Relaxed structures from a DFT study of an adlayer of C6H6 on Al-terminated γ-TiAl(110)

They can include metastable forms and reference structures, such as a clean host or a free molecule. Learned potentials proposed many of the starting structures, and made any amorphous part.

A slab (Al64C36H36Ti48), relaxed in rev-vdW-DF2 with the first 64 atoms held:
184
Lattice="13.8647 0 0 -4.3372 13.1689 0 0 0 27.5" pbc="T T F"
Al 5.795 0.823 6
Al 12.727 0.823 6
Al 3.519 2.469 6
Al 10.452 2.469 6
Al 1.244 4.115 6
Al 8.177 4.115 6
Al -1.031 5.761 6
Al 5.901 5.761 6
Al 3.626 7.407 6
Al 10.559 7.407 6
Al 1.351 9.054 6
Al 8.283 9.054 6
Al -0.924 10.7 6
Al 6.008 10.7 6
Al -3.2 12.346 6
Al 3.733 12.346 6
Ti 3.466 0 7.404
Ti 10.399 0 7.404
Ti 1.191 1.646 7.404
Ti 8.123 1.646 7.404
Ti -1.084 3.292 7.404
Ti 5.848 3.292 7.404
Ti 3.573 4.938 7.404
Ti 10.505 4.938 7.404
Ti 1.298 6.584 7.404
Ti 8.23 6.584 7.404
Ti -0.978 8.23 7.404
Ti 5.955 8.23 7.404
Ti -3.253 9.877 7.404
Ti 3.679 9.877 7.404
Ti 1.404 11.523 7.404
Ti 8.337 11.523 7.404
Al 5.795 0.823 8.808
Al 12.727 0.823 8.808
Al 3.519 2.469 8.808
Al 10.452 2.469 8.808
Al 1.244 4.115 8.808
Al 8.177 4.115 8.808
Al -1.031 5.761 8.808
Al 5.901 5.761 8.808
Al 3.626 7.407 8.808
Al 10.559 7.407 8.808
Al 1.351 9.054 8.808
Al 8.283 9.054 8.808
Al -0.924 10.7 8.808
Al 6.008 10.7 8.808
Al -3.2 12.346 8.808
Al 3.733 12.346 8.808
Ti 3.466 0 10.212
Ti 10.399 0 10.212
Ti 1.191 1.646 10.212
Ti 8.123 1.646 10.212
Ti -1.084 3.292 10.212
Ti 5.848 3.292 10.212
Ti 3.573 4.938 10.212
Ti 10.505 4.938 10.212
Ti 1.298 6.584 10.212
Ti 8.23 6.584 10.212
Ti -0.978 8.23 10.212
Ti 5.955 8.23 10.212
Ti -3.253 9.877 10.212
Ti 3.679 9.877 10.212
Ti 1.404 11.523 10.212
Ti 8.337 11.523 10.212
Al 5.791 0.821 11.634
Al 12.726 0.822 11.635
Al 3.519 2.468 11.633
Al 10.454 2.47 11.63
Al 1.251 4.112 11.632
Al 8.183 4.119 11.633
Al -1.024 5.758 11.629
Al 5.91 5.766 11.63
Al 3.632 7.411 11.627
Al 10.562 7.405 11.625
Al 1.351 9.057 11.627
Al 8.279 9.054 11.626
Al -0.927 10.697 11.629
Al 6 10.698 11.634
Al -3.205 12.344 11.631
Al 3.725 12.344 11.636
Ti 8.119 1.647 13.046
Ti 5.855 3.299 13.046
Ti 3.592 4.949 13.045
Ti 10.524 4.944 13.049
Ti 1.316 6.591 13.038
Ti 8.249 6.602 13.048
Ti -0.977 8.224 13.035
Ti 10.598 9.862 13.041
Ti 8.32 11.513 13.044
Ti 6.048 13.164 13.044
Ti 1.188 1.639 13.063
Ti -1.072 3.293 13.056
Ti 5.953 8.238 13.052
Ti 3.67 9.877 13.061
Ti 1.394 11.52 13.064
Ti -0.88 13.161 13.052
Al 5.793 0.829 14.368
Al 12.715 0.812 14.369
Al 3.521 2.472 14.358
Al 10.45 2.465 14.355
Al 1.267 4.132 14.366
Al 8.191 4.124 14.363
Al -1.007 5.77 14.359
Al 5.921 5.775 14.358
Al 3.628 7.404 14.383
Al 10.573 7.406 14.383
Al 1.339 9.04 14.365
Al 8.28 9.056 14.385
Al -0.944 10.675 14.359
Al 5.998 10.705 14.381
Al -3.222 12.323 14.358
Al 3.726 12.353 14.393
H -0.877 12.876 16.531
H 5.673 3.543 16.655
H 11.697 3.891 16.88
H 0.137 2.993 17.02
H 9.006 1.522 17.15
H 2.382 9.46 17.427
H 11.29 0.588 17.499
H 4.52 8.209 17.465
C 8.162 8.745 17.545
H 7.178 9.218 17.533
C 9.318 9.535 17.539
H -2.388 9.555 17.548
H 9.238 10.624 17.504
H 0.881 11.413 17.475
C -1.038 12.391 17.498
C 9.133 0.542 17.616
H 3.889 2.107 17.62
H 9.616 5.662 17.573
H 7.365 6.734 17.568
C 9.526 6.75 17.579
H -2.2 7.064 17.587
C 8.267 7.35 17.573
C 10.681 7.54 17.572
C 3.577 7.674 17.609
C 2.369 8.381 17.593
C 10.578 8.935 17.559
C 5.772 3.164 17.676
C 10.411 0.015 17.808
H 1.33 0.07 17.764
C 12.05 3.454 17.819
H 4.512 5.733 17.834
C 3.573 6.291 17.815
C 1.161 7.706 17.779
H 0.219 8.26 17.761
H 7.01 0.25 17.899
C -0.513 2.951 17.899
H 7.69 4.098 18.001
C 2.364 5.617 18
C 1.159 6.323 17.982
C -0.046 11.569 18.034
C 3.671 12.991 18.027
H 0.217 5.788 18.13
C 4.771 2.354 18.218
H 2.364 4.537 18.164
C -2.23 12.601 18.196
C 6.904 3.471 18.432
C 6.229 11.93 18.4
H 7.23 11.524 18.562
C 3.828 11.739 18.626
C 5.106 11.204 18.807
C 11.207 3.383 18.93
H 10.183 3.759 18.867
H 2.953 11.184 18.97
C -0.052 2.395 19.094
H 0.971 2.018 19.163
H 5.226 10.228 19.283
C -0.242 10.96 19.276
C -2.424 11.997 19.44
C 4.904 1.845 19.511
C 7.037 2.969 19.728
H 0.53 10.312 19.699
H 4.129 1.195 19.924
C -1.43 11.177 19.98
H -3.356 12.16 19.987
C 11.663 2.813 20.12
C 12.967 2.323 20.203
C 6.037 2.155 20.266
H 7.925 3.202 20.319
H -1.584 10.699 20.949
H 10.998 2.747 20.983
H -0.537 1.885 21.136
H 6.146 1.754 21.275

A slab (Al64C36H36Ti48), relaxed in rev-vdW-DF2 with the first 64 atoms held:
184
Lattice="13.8647 0 0 -4.3372 13.1689 0 0 0 27.5" pbc="T T F"
Al 5.795 0.823 6
Al 12.727 0.823 6
Al 3.519 2.469 6
Al 10.452 2.469 6
Al 1.244 4.115 6
Al 8.177 4.115 6
Al -1.031 5.761 6
Al 5.901 5.761 6
Al 3.626 7.407 6
Al 10.559 7.407 6
Al 1.351 9.054 6
Al 8.283 9.054 6
Al -0.924 10.7 6
Al 6.008 10.7 6
Al -3.2 12.346 6
Al 3.733 12.346 6
Ti 3.466 0 7.404
Ti 10.399 0 7.404
Ti 1.191 1.646 7.404
Ti 8.123 1.646 7.404
Ti -1.084 3.292 7.404
Ti 5.848 3.292 7.404
Ti 3.573 4.938 7.404
Ti 10.505 4.938 7.404
Ti 1.298 6.584 7.404
Ti 8.23 6.584 7.404
Ti -0.978 8.23 7.404
Ti 5.955 8.23 7.404
Ti -3.253 9.877 7.404
Ti 3.679 9.877 7.404
Ti 1.404 11.523 7.404
Ti 8.337 11.523 7.404
Al 5.795 0.823 8.808
Al 12.727 0.823 8.808
Al 3.519 2.469 8.808
Al 10.452 2.469 8.808
Al 1.244 4.115 8.808
Al 8.177 4.115 8.808
Al -1.031 5.761 8.808
Al 5.901 5.761 8.808
Al 3.626 7.407 8.808
Al 10.559 7.407 8.808
Al 1.351 9.054 8.808
Al 8.283 9.054 8.808
Al -0.924 10.7 8.808
Al 6.008 10.7 8.808
Al -3.2 12.346 8.808
Al 3.733 12.346 8.808
Ti 3.466 0 10.212
Ti 10.399 0 10.212
Ti 1.191 1.646 10.212
Ti 8.123 1.646 10.212
Ti -1.084 3.292 10.212
Ti 5.848 3.292 10.212
Ti 3.573 4.938 10.212
Ti 10.505 4.938 10.212
Ti 1.298 6.584 10.212
Ti 8.23 6.584 10.212
Ti -0.978 8.23 10.212
Ti 5.955 8.23 10.212
Ti -3.253 9.877 10.212
Ti 3.679 9.877 10.212
Ti 1.404 11.523 10.212
Ti 8.337 11.523 10.212
Al 5.792 0.818 11.633
Al 12.721 0.826 11.631
Al 3.518 2.466 11.627
Al 10.449 2.469 11.634
Al 1.247 4.119 11.631
Al 8.178 4.111 11.635
Al -1.026 5.767 11.633
Al 5.907 5.756 11.632
Al 3.632 7.402 11.629
Al 10.563 7.413 11.632
Al 1.354 9.052 11.629
Al 8.287 9.055 11.633
Al -0.923 10.7 11.624
Al 6.008 10.696 11.631
Al -3.205 12.35 11.626
Al 3.729 12.341 11.629
Ti 1.181 1.649 13.044
Ti -1.084 3.304 13.047
Ti 8.24 6.583 13.049
Ti -0.964 8.246 13.044
Ti 5.962 8.221 13.047
Ti -3.24 9.9 13.05
Ti 3.683 9.863 13.043
Ti 1.398 11.509 13.045
Ti 8.333 11.529 13.048
Ti -0.885 13.156 13.042
Ti 6.048 13.162 13.049
Ti 8.116 1.635 13.06
Ti 5.85 3.282 13.055
Ti 3.584 4.935 13.051
Ti 10.511 4.946 13.052
Ti 1.317 6.596 13.055
Al 5.779 0.804 14.368
Al 12.718 0.826 14.354
Al 3.506 2.447 14.353
Al 10.449 2.47 14.364
Al 1.255 4.124 14.355
Al 8.179 4.11 14.38
Al -1.021 5.78 14.364
Al 5.914 5.752 14.362
Al 3.64 7.399 14.392
Al 10.572 7.426 14.361
Al 1.361 9.052 14.376
Al 8.293 9.061 14.366
Al -0.923 10.701 14.387
Al 6.006 10.689 14.366
Al 3.719 12.323 14.365
Al -3.209 12.357 14.385
H -0.767 3.226 16.589
H 10.266 0.197 16.783
H 4.456 3.565 16.757
H 10.003 5.177 16.788
H 5.36 8.154 17.047
H 8.33 6.986 17.126
H 7.905 0.851 17.165
H 3.981 10.206 17.344
H 0.401 11.528 17.307
H 2.042 3.564 17.385
C 4.339 8.074 17.427
H -0.724 9.296 17.374
C -1.316 10.211 17.442
C -0.685 11.462 17.409
H 3.386 0.438 17.463
C -1.442 12.632 17.493
C 9.268 5.097 17.593
H 4.414 5.92 17.634
C 3.567 9.227 17.598
H 10.664 9.159 17.569
C -2.708 10.133 17.554
C -3.465 11.304 17.616
C -2.833 12.554 17.587
H 0.915 0.303 17.65
C 4.133 3.111 17.699
C -0.956 3.255 17.666
H 9.31 11.243 17.675
C 5.392 12.975 17.652
H 12.452 1.149 17.787
H -0.576 5.375 17.831
C 8.335 6.119 17.793
C 3.807 6.821 17.752
C 8.396 0.165 17.861
C 2.783 3.123 18.058
C 2.266 9.124 18.091
C 2.501 6.72 18.238
H 1.675 10.028 18.248
C 12.547 2.087 18.341
H 6.133 2.531 18.265
H 9.992 3.176 18.267
C 9.263 3.973 18.424
C -0.853 4.46 18.364
C 1.732 7.872 18.407
H 7.072 11.823 18.376
C 5.078 2.529 18.547
H 2.091 5.742 18.495
C 6.029 12.108 18.543
C 7.406 6.023 18.831
H 0.714 7.796 18.798
H 6.677 6.821 18.991
C 3.361 12.818 18.957
H 2.313 13.087 19.111
C 2.375 2.568 19.273
C 8.331 3.877 19.458
H 1.319 2.581 19.551
C 5.336 11.602 19.645
C 12.287 2.121 19.712
C -1.11 4.496 19.736
C 7.405 4.902 19.664
C 4.67 1.976 19.763
C 4.001 11.956 19.849
C 3.322 1.997 20.125
H 8.327 2.995 20.104
H 11.989 1.208 20.234
H -1.037 5.438 20.283
H 5.833 10.92 20.338
H 5.408 1.535 20.436
C 12.392 3.326 20.409
H 6.67 4.822 20.468
H 3.454 11.546 20.701
H 3.005 1.562 21.075
H 12.182 3.358 21.48

A slab (Al64C36H36Ti48), relaxed in rev-vdW-DF2 with the first 64 atoms held:
184
Lattice="13.8647 0 0 -4.3372 13.1689 0 0 0 27.5" pbc="T T F"
Al 5.795 0.823 6
Al 12.727 0.823 6
Al 3.519 2.469 6
Al 10.452 2.469 6
Al 1.244 4.115 6
Al 8.177 4.115 6
Al -1.031 5.761 6
Al 5.901 5.761 6
Al 3.626 7.407 6
Al 10.559 7.407 6
Al 1.351 9.054 6
Al 8.283 9.054 6
Al -0.924 10.7 6
Al 6.008 10.7 6
Al -3.2 12.346 6
Al 3.733 12.346 6
Ti 3.466 0 7.404
Ti 10.399 0 7.404
Ti 1.191 1.646 7.404
Ti 8.123 1.646 7.404
Ti -1.084 3.292 7.404
Ti 5.848 3.292 7.404
Ti 3.573 4.938 7.404
Ti 10.505 4.938 7.404
Ti 1.298 6.584 7.404
Ti 8.23 6.584 7.404
Ti -0.978 8.23 7.404
Ti 5.955 8.23 7.404
Ti -3.253 9.877 7.404
Ti 3.679 9.877 7.404
Ti 1.404 11.523 7.404
Ti 8.337 11.523 7.404
Al 5.795 0.823 8.808
Al 12.727 0.823 8.808
Al 3.519 2.469 8.808
Al 10.452 2.469 8.808
Al 1.244 4.115 8.808
Al 8.177 4.115 8.808
Al -1.031 5.761 8.808
Al 5.901 5.761 8.808
Al 3.626 7.407 8.808
Al 10.559 7.407 8.808
Al 1.351 9.054 8.808
Al 8.283 9.054 8.808
Al -0.924 10.7 8.808
Al 6.008 10.7 8.808
Al -3.2 12.346 8.808
Al 3.733 12.346 8.808
Ti 3.466 0 10.212
Ti 10.399 0 10.212
Ti 1.191 1.646 10.212
Ti 8.123 1.646 10.212
Ti -1.084 3.292 10.212
Ti 5.848 3.292 10.212
Ti 3.573 4.938 10.212
Ti 10.505 4.938 10.212
Ti 1.298 6.584 10.212
Ti 8.23 6.584 10.212
Ti -0.978 8.23 10.212
Ti 5.955 8.23 10.212
Ti -3.253 9.877 10.212
Ti 3.679 9.877 10.212
Ti 1.404 11.523 10.212
Ti 8.337 11.523 10.212
Al 5.796 0.823 11.633
Al 12.729 0.821 11.626
Al 3.52 2.465 11.635
Al 10.45 2.473 11.628
Al 1.245 4.107 11.629
Al 8.175 4.123 11.63
Al -1.032 5.757 11.63
Al 5.9 5.766 11.634
Al 3.626 7.407 11.631
Al 10.56 7.407 11.628
Al 1.35 9.049 11.634
Al 8.282 9.059 11.628
Al -0.924 10.691 11.632
Al 6.008 10.709 11.63
Al -3.197 12.339 11.63
Al 3.734 12.352 11.636
Ti 1.192 1.627 13.047
Ti 5.849 3.298 13.049
Ti 12.776 3.275 13.044
Ti 10.506 4.943 13.039
Ti 1.295 6.57 13.044
Ti 8.236 6.61 13.048
Ti 5.956 8.25 13.046
Ti 3.679 9.883 13.049
Ti 10.61 9.863 13.049
Ti 8.341 11.527 13.043
Ti 10.41 0.026 13.051
Ti 8.127 1.666 13.05
Ti 3.569 4.93 13.054
Ti -0.981 8.215 13.06
Ti 1.403 11.516 13.053
Ti -0.866 13.155 13.05
Al 5.796 0.823 14.364
Al 12.734 0.818 14.389
Al 3.522 2.461 14.373
Al 10.452 2.484 14.386
Al 1.235 4.09 14.359
Al 8.183 4.142 14.356
Al -1.037 5.74 14.363
Al 5.904 5.777 14.365
Al 3.627 7.403 14.351
Al 10.552 7.398 14.388
Al 1.352 9.042 14.366
Al 8.276 9.062 14.384
Al -0.929 10.681 14.377
Al 6.017 10.726 14.355
Al -3.197 12.328 14.36
Al 3.737 12.362 14.368
H 1.529 6.348 16.575
H 4.333 9.518 16.623
H 7.225 2.418 16.769
H 0.966 11.523 16.8
H -0.908 13.149 16.945
H 0.404 1.929 17.36
C 12.674 0.472 17.531
C 13.194 1.772 17.483
H -1.121 3.882 17.536
H 6.143 4.524 17.528
C 1.181 5.967 17.539
H -2.461 8.701 17.494
H 9.547 10.34 17.534
H 9.007 12.781 17.458
C 12.337 2.87 17.581
H 2.687 4.42 17.645
H 10.915 6.254 17.625
C 10.096 6.978 17.642
C 10.373 8.347 17.57
C 9.325 9.272 17.595
C 0.186 11.389 17.556
C -0.866 12.306 17.64
C 11.299 0.271 17.686
C 6.598 2.417 17.666
C 10.961 2.667 17.72
C 8.773 6.536 17.748
H -0.411 7.415 17.688
C 8.003 8.829 17.692
C 4.071 9.528 17.685
H 7.179 9.547 17.721
H 6.561 12.424 17.722
C 10.442 1.368 17.777
H 10.288 3.524 17.797
H 8.557 5.466 17.807
H 3.81 7.386 17.795
C 7.728 7.459 17.772
H 9.366 1.219 17.893
H 6.693 7.12 17.853
H 4.231 11.673 17.855
H 6.837 0.297 18.019
C 5.99 3.6 18.094
C 1.83 4.886 18.14
C 0.085 6.566 18.165
C 3.777 8.332 18.342
C 6.382 1.229 18.367
H 1.084 9.607 18.385
C 0.255 10.315 18.446
C 4.012 10.739 18.379
C -1.851 12.148 18.617
H -2.666 12.872 18.695
C 5.178 3.597 19.228
C 1.383 4.405 19.373
C -0.361 6.085 19.399
C -0.733 10.157 19.421
C 5.562 1.221 19.497
C -1.785 11.072 19.507
H 4.705 4.522 19.565
C 3.42 8.345 19.692
C 3.664 10.754 19.73
H 1.885 3.555 19.84
C 4.964 2.406 19.929
H -1.22 6.549 19.889
H 5.377 0.286 20.029
C 0.289 5.005 20.002
H -0.679 9.317 20.118
H 3.17 7.41 20.199
H -2.558 10.946 20.269
H 3.616 11.702 20.272
C 3.368 9.557 20.386
H 4.325 2.402 20.815
H -0.065 4.623 20.961
H 3.087 9.569 21.441

A slab (Al64C36H36Ti48), relaxed in rev-vdW-DF2 with the first 64 atoms held:
184
Lattice="13.8647 0 0 -4.3372 13.1689 0 0 0 27.5" pbc="T T F"
Al 5.795 0.823 6
Al 12.727 0.823 6
Al 3.519 2.469 6
Al 10.452 2.469 6
Al 1.244 4.115 6
Al 8.177 4.115 6
Al -1.031 5.761 6
Al 5.901 5.761 6
Al 3.626 7.407 6
Al 10.559 7.407 6
Al 1.351 9.054 6
Al 8.283 9.054 6
Al -0.924 10.7 6
Al 6.008 10.7 6
Al -3.2 12.346 6
Al 3.733 12.346 6
Ti 3.466 0 7.404
Ti 10.399 0 7.404
Ti 1.191 1.646 7.404
Ti 8.123 1.646 7.404
Ti -1.084 3.292 7.404
Ti 5.848 3.292 7.404
Ti 3.573 4.938 7.404
Ti 10.505 4.938 7.404
Ti 1.298 6.584 7.404
Ti 8.23 6.584 7.404
Ti -0.978 8.23 7.404
Ti 5.955 8.23 7.404
Ti -3.253 9.877 7.404
Ti 3.679 9.877 7.404
Ti 1.404 11.523 7.404
Ti 8.337 11.523 7.404
Al 5.795 0.823 8.808
Al 12.727 0.823 8.808
Al 3.519 2.469 8.808
Al 10.452 2.469 8.808
Al 1.244 4.115 8.808
Al 8.177 4.115 8.808
Al -1.031 5.761 8.808
Al 5.901 5.761 8.808
Al 3.626 7.407 8.808
Al 10.559 7.407 8.808
Al 1.351 9.054 8.808
Al 8.283 9.054 8.808
Al -0.924 10.7 8.808
Al 6.008 10.7 8.808
Al -3.2 12.346 8.808
Al 3.733 12.346 8.808
Ti 3.466 0 10.212
Ti 10.399 0 10.212
Ti 1.191 1.646 10.212
Ti 8.123 1.646 10.212
Ti -1.084 3.292 10.212
Ti 5.848 3.292 10.212
Ti 3.573 4.938 10.212
Ti 10.505 4.938 10.212
Ti 1.298 6.584 10.212
Ti 8.23 6.584 10.212
Ti -0.978 8.23 10.212
Ti 5.955 8.23 10.212
Ti -3.253 9.877 10.212
Ti 3.679 9.877 10.212
Ti 1.404 11.523 10.212
Ti 8.337 11.523 10.212
Al 5.792 0.822 11.634
Al 12.722 0.824 11.629
Al 3.519 2.466 11.631
Al 10.451 2.475 11.634
Al 1.247 4.114 11.631
Al 8.18 4.12 11.637
Al -1.028 5.76 11.631
Al 5.907 5.763 11.631
Al 3.628 7.407 11.63
Al 10.56 7.408 11.628
Al 1.351 9.051 11.628
Al 8.28 9.057 11.629
Al -0.929 10.697 11.629
Al 6.003 10.701 11.631
Al -3.203 12.343 11.63
Al 3.726 12.346 11.631
Ti 10.387 0.007 13.045
Ti 1.184 1.639 13.046
Ti 1.307 6.584 13.046
Ti -0.979 8.226 13.041
Ti 5.959 8.239 13.049
Ti 10.599 9.865 13.046
Ti 1.392 11.515 13.046
Ti 8.325 11.525 13.044
Ti 8.12 1.65 13.057
Ti -1.082 3.294 13.051
Ti 5.85 3.293 13.051
Ti 3.584 4.939 13.051
Ti 10.514 4.955 13.056
Ti 8.243 6.605 13.055
Ti 3.675 9.873 13.051
Ti -0.882 13.159 13.054
Al 5.788 0.82 14.365
Al 12.713 0.817 14.364
Al 3.513 2.458 14.356
Al 10.454 2.482 14.368
Al 1.254 4.119 14.361
Al 8.183 4.128 14.375
Al -1.02 5.763 14.367
Al 5.912 5.766 14.357
Al 3.627 7.403 14.372
Al 10.568 7.421 14.399
Al 1.345 9.045 14.359
Al 8.282 9.07 14.395
Al -0.941 10.684 14.365
Al 6 10.709 14.368
Al -3.214 12.332 14.363
Al 3.718 12.338 14.364
H 9.803 0.393 16.641
H 0.669 1.875 16.565
H 5.412 8.284 16.591
H 1.06 11.635 16.669
H 5.487 3.33 16.787
H 3.055 3.345 17.321
H 5.596 5.962 17.482
H 10.362 6.202 17.465
C 10.114 7.266 17.521
H -1.684 7.914 17.478
C 11.135 8.224 17.532
H 1.254 9.286 17.466
H 7.502 0.318 17.595
C 0.361 1.62 17.583
H 7.979 6.921 17.605
C 8.777 7.667 17.603
C 4.968 8.033 17.559
C -3.047 9.583 17.618
H -2.245 10.326 17.634
C 5.297 13.123 17.628
C 8.46 9.026 17.675
C 9.483 9.983 17.679
H 9.232 11.044 17.731
C 0.667 11.36 17.651
H -2.75 13.012 17.66
C 5.148 3.083 17.797
H -0.935 3.335 17.78
H 7.417 9.34 17.756
H 4.207 10.03 17.898
H 7.381 12.647 17.929
H 4.338 0.196 18.124
C 3.784 3.084 18.095
C 5.081 6.734 18.062
C 0.772 10.04 18.096
C 0.873 0.475 18.196
C 4.007 13.083 18.164
C -0.532 2.445 18.27
C 4.297 9.014 18.291
C 6.373 12.602 18.349
C 0.076 12.329 18.466
H 7.147 2.761 18.556
C 6.079 2.767 18.789
C 4.532 6.413 19.303
C 3.346 2.77 19.383
C 0.282 9.684 19.353
C 3.793 12.532 19.429
C 0.493 0.153 19.501
C 3.745 8.692 19.533
C 12.957 2.127 19.577
H 2.278 2.769 19.612
C 6.159 12.047 19.611
H 4.621 5.398 19.694
H 0.37 8.652 19.7
C -0.407 11.973 19.727
H 2.782 12.498 19.843
C 3.863 7.396 20.038
H -3.445 12.425 19.979
C 5.644 2.453 20.078
H 12.255 2.767 20.115
H 3.218 9.457 20.104
C 13.47 0.983 20.191
C -0.307 10.652 20.169
H 6.999 11.637 20.176
C 4.872 12.018 20.153
C 4.279 2.457 20.374
H -0.858 12.735 20.366
H 6.372 2.2 20.852
H 3.432 7.147 21.01
H 4.707 11.581 21.14
H 13.169 0.731 21.21
H -0.687 10.375 21.155
H 3.94 2.214 21.384

A slab (Al64C36H36Ti48), relaxed in rev-vdW-DF2 with the first 64 atoms held:
184
Lattice="13.8647 0 0 -4.3372 13.1689 0 0 0 27.5" pbc="T T F"
Al 5.795 0.823 6
Al 12.727 0.823 6
Al 3.519 2.469 6
Al 10.452 2.469 6
Al 1.244 4.115 6
Al 8.177 4.115 6
Al -1.031 5.761 6
Al 5.901 5.761 6
Al 3.626 7.407 6
Al 10.559 7.407 6
Al 1.351 9.054 6
Al 8.283 9.054 6
Al -0.924 10.7 6
Al 6.008 10.7 6
Al -3.2 12.346 6
Al 3.733 12.346 6
Ti 3.466 0 7.404
Ti 10.399 0 7.404
Ti 1.191 1.646 7.404
Ti 8.123 1.646 7.404
Ti -1.084 3.292 7.404
Ti 5.848 3.292 7.404
Ti 3.573 4.938 7.404
Ti 10.505 4.938 7.404
Ti 1.298 6.584 7.404
Ti 8.23 6.584 7.404
Ti -0.978 8.23 7.404
Ti 5.955 8.23 7.404
Ti -3.253 9.877 7.404
Ti 3.679 9.877 7.404
Ti 1.404 11.523 7.404
Ti 8.337 11.523 7.404
Al 5.795 0.823 8.808
Al 12.727 0.823 8.808
Al 3.519 2.469 8.808
Al 10.452 2.469 8.808
Al 1.244 4.115 8.808
Al 8.177 4.115 8.808
Al -1.031 5.761 8.808
Al 5.901 5.761 8.808
Al 3.626 7.407 8.808
Al 10.559 7.407 8.808
Al 1.351 9.054 8.808
Al 8.283 9.054 8.808
Al -0.924 10.7 8.808
Al 6.008 10.7 8.808
Al -3.2 12.346 8.808
Al 3.733 12.346 8.808
Ti 3.466 0 10.212
Ti 10.399 0 10.212
Ti 1.191 1.646 10.212
Ti 8.123 1.646 10.212
Ti -1.084 3.292 10.212
Ti 5.848 3.292 10.212
Ti 3.573 4.938 10.212
Ti 10.505 4.938 10.212
Ti 1.298 6.584 10.212
Ti 8.23 6.584 10.212
Ti -0.978 8.23 10.212
Ti 5.955 8.23 10.212
Ti -3.253 9.877 10.212
Ti 3.679 9.877 10.212
Ti 1.404 11.523 10.212
Ti 8.337 11.523 10.212
Al 5.794 0.822 11.629
Al 12.726 0.823 11.63
Al 3.519 2.47 11.633
Al 10.453 2.471 11.632
Al 1.246 4.115 11.634
Al 8.179 4.116 11.629
Al -1.03 5.758 11.631
Al 5.902 5.761 11.63
Al 3.625 7.407 11.63
Al 10.557 7.407 11.629
Al 1.351 9.055 11.632
Al 8.282 9.055 11.633
Al -0.923 10.7 11.629
Al 6.009 10.7 11.634
Al -3.199 12.345 11.63
Al 3.734 12.343 11.63
Ti 3.468 0.003 13.048
Ti 8.124 1.641 13.04
Ti 5.849 3.289 13.047
Ti 8.231 6.587 13.048
Ti -0.979 8.225 13.04
Ti 10.612 9.873 13.047
Ti 10.402 0.004 13.054
Ti 1.187 1.64 13.052
Ti -1.081 3.292 13.053
Ti 3.577 4.947 13.053
Ti 10.513 4.945 13.056
Ti 1.3 6.588 13.054
Ti 5.949 8.225 13.053
Ti 3.681 9.876 13.052
Ti 1.411 11.529 13.056
Ti 8.341 11.532 13.053
Al 5.798 0.825 14.367
Al 12.723 0.82 14.386
Al 3.52 2.475 14.369
Al 10.451 2.472 14.367
Al 1.247 4.114 14.371
Al 8.178 4.112 14.351
Al -1.03 5.759 14.38
Al 5.903 5.752 14.363
Al 3.62 7.404 14.386
Al 10.56 7.409 14.369
Al 1.349 9.055 14.367
Al 8.284 9.06 14.369
Al -0.924 10.696 14.351
Al 6.01 10.699 14.371
Al -3.198 12.336 14.363
Al 3.733 12.344 14.378
H 3.722 0.041 16.723
H 8.083 1.875 16.745
H 8.357 6.601 16.701
H 0.735 1.343 16.846
H -1.058 8.48 16.753
H 9.737 0.031 16.917
H -0.992 3.131 16.929
H 0.607 6.646 16.929
H 5.377 7.971 16.856
H 3.701 9.808 16.916
H -0.561 10.831 17.432
C 7.945 1.092 17.495
C -0.132 1.232 17.502
H 8.37 4.244 17.489
C -1.211 7.678 17.48
C 4.504 7.891 17.511
C 8.865 0.043 17.576
C 12.77 2.245 17.56
C -0.284 6.635 17.562
C 3.572 8.931 17.556
C 8.126 6.375 17.746
C -0.845 12.947 17.759
C 8.13 5.051 18.188
H 10.803 8.497 18.236
C -0.82 11.609 18.157
C 13.599 0.091 18.299
H 6.121 1.943 18.282
H 5.072 5.955 18.287
C 4.337 6.762 18.319
C -2.334 7.685 18.308
H 7.823 8.444 18.29
H -3.846 12.473 18.255
C 6.845 1.128 18.354
H 3.148 1.821 18.37
C 11.681 2.125 18.427
C 2.478 8.852 18.422
H 10.931 2.918 18.472
H 0.245 4.786 18.548
C -0.482 5.599 18.478
H 1.754 9.67 18.461
C 4.347 12.199 18.52
C 7.832 7.407 18.638
H 5.068 11.381 18.587
C 3.175 0.774 18.683
C 11.555 0.991 19.231
C 11.331 6.646 19.222
C 3.241 6.684 19.18
C 2.317 7.731 19.236
C 8.172 13.141 19.161
C 6.664 0.113 19.297
C -1.607 5.605 19.306
C 3.247 12.234 19.379
C 7.84 4.754 19.521
C -1.113 11.263 19.477
H 3.108 5.805 19.815
H -1.097 10.214 19.782
H 8.066 12.252 19.788
H 10.7 0.894 19.902
H 7.841 3.716 19.861
H 10.445 6.643 19.859
H 1.458 7.663 19.906
H 5.795 0.13 19.957
C 2.883 0.432 20.005
H 12.101 4.791 20.016
C 7.543 7.114 19.972
H 3.101 11.437 20.11
C 7.547 5.789 20.413
C -1.43 12.262 20.402
H 2.625 1.21 20.726
H 7.304 7.92 20.669
H -1.663 11.996 21.434
H 7.316 5.562 21.456
